Relaxed structures: Pnma MoO3(100) on P4/nmm BiOF(001)

1 cell of MoO3(100) on 1 of BiOF(001), with [001] along [100]; the film is strained by +1.1% and −4.4% in the plane and +1.1% along its normal. The learned potential PET-MAD placed the film on the substrate, for up to three pairs of terminations. DFT then relaxed up to 6 Å on each side of the interface, with the rest of the substrate held and the rest of the film rigid, and the same atoms of each slab alone.

The strained slab of Pnma MoO3(100) alone (6 Mo and 18 O atoms), relaxed in r2SCAN+rVV10:
24
Lattice="3.7289 0 0 0 3.7289 0 0 0 33.6" pbc="T T F"
O 2.856 0.026 6.813
Mo 2.792 0.034 8.475
O 1.038 0.122 8.796
O 2.97 1.951 8.988
O 2.942 0.087 10.939
O 1.144 1.982 11.124
Mo 3.125 1.902 11.448
O 3.056 1.899 13.115
O 1.188 0.037 13.705
Mo 1.25 0.045 15.376
O 2.998 0.155 15.688
O 1.071 1.968 15.888
O 1.072 0.08 17.807
O 2.87 1.903 18.009
Mo 0.888 1.988 18.322
O 0.948 1.987 19.994
O 2.814 0.129 20.594
Mo 2.751 0.128 22.262
O 1 0.129 22.587
O 2.921 1.992 22.759
O 2.895 0.13 24.715
O 1.09 2.013 24.911
Mo 3.058 1.963 25.231
O 2.999 1.958 26.893
